Relaxed structures: P3121 AlPO4(0001) on Fd-3m C(111)

2 cells of AlPO4(0001) on 8 of C(111), with [2-1-10] along [10-1]; the film is strained by +2.9% and +2.9% in the plane and −2.0% along its normal. The learned potential PET-MAD placed the film on the substrate, for up to three pairs of terminations. DFT then relaxed up to 6 Å on each side of the interface, with the rest of the substrate held and the rest of the film rigid, and the same atoms of each slab alone.

The strained slab of P3121 AlPO4(0001) alone (12 Al, 48 O and 12 P atoms), relaxed in r2SCAN+rVV10:
72
Lattice="5.0329 0 0 0 8.7173 0 0 0 33.6" pbc="T T F"
O 0.058 0.271 6.613
O 2.997 6.801 6.81
O 2.712 4.203 7.037
Al 4.59 7.381 7.236
P 3.035 5.467 7.678
P 0.583 0.684 8.028
O 4.65 5.678 8.03
O 2.013 1.17 8.09
O 4.671 1.652 8.749
O 0.456 7.981 8.673
O 2.306 5.802 8.997
Al 3.099 1.322 9.478
Al 0.643 5.683 9.542
O 0.586 4.12 10.307
O 3.22 8.482 10.279
O 2.364 2.393 10.61
O 4.876 6.608 10.76
P 1.271 3.208 11.306
P 3.814 7.533 11.323
O 0.162 2.3 11.87
O 2.678 6.659 11.87
O 1.959 3.97 12.448
O 4.475 8.329 12.448
Al 0.079 1.084 13.118
Al 2.595 5.443 13.118
O 1.679 0.896 13.773
O 4.195 5.255 13.773
O 4.019 1.618 14.369
O 1.503 5.976 14.369
P 2.6 1.387 14.892
P 0.084 5.745 14.892
O 2.097 2.716 15.448
O 4.613 7.075 15.448
O 2.597 0.317 15.986
O 0.08 4.676 15.986
Al 1.064 3.415 16.669
Al 3.581 7.773 16.669
O 0.08 2.137 17.327
O 2.596 6.495 17.327
O 2.049 4.123 17.924
O 4.565 8.482 17.924
P 0.072 1.095 18.446
P 2.589 5.454 18.446
O 1.498 0.896 18.96
O 4.015 5.255 18.96
O 4.204 1.601 19.573
O 1.687 5.959 19.573
Al 2.599 1.392 20.221
Al 0.083 5.751 20.221
O 1.994 2.872 20.906
O 4.511 7.231 20.906
O 2.68 0.146 21.439
O 0.164 4.505 21.439
P 1.138 3.478 22.021
P 3.64 7.824 22.019
O 0.307 2.398 22.72
O 2.832 6.724 22.683
O 2.075 4.117 23.033
O 4.549 8.475 23.054
Al 0.132 1.109 23.893
Al 2.671 5.503 23.904
O 4.272 4.901 24.52
O 1.719 0.738 24.583
O 3.935 2.057 25.026
O 1.466 6.005 25.051
O 1.543 2.953 25.555
Al 4.907 3.503 25.622
P 0.031 5.963 25.598
P 2.391 1.632 25.658
O 4.319 7.216 25.671
O 5.014 4.889 26.733
O 2.642 1.13 26.997
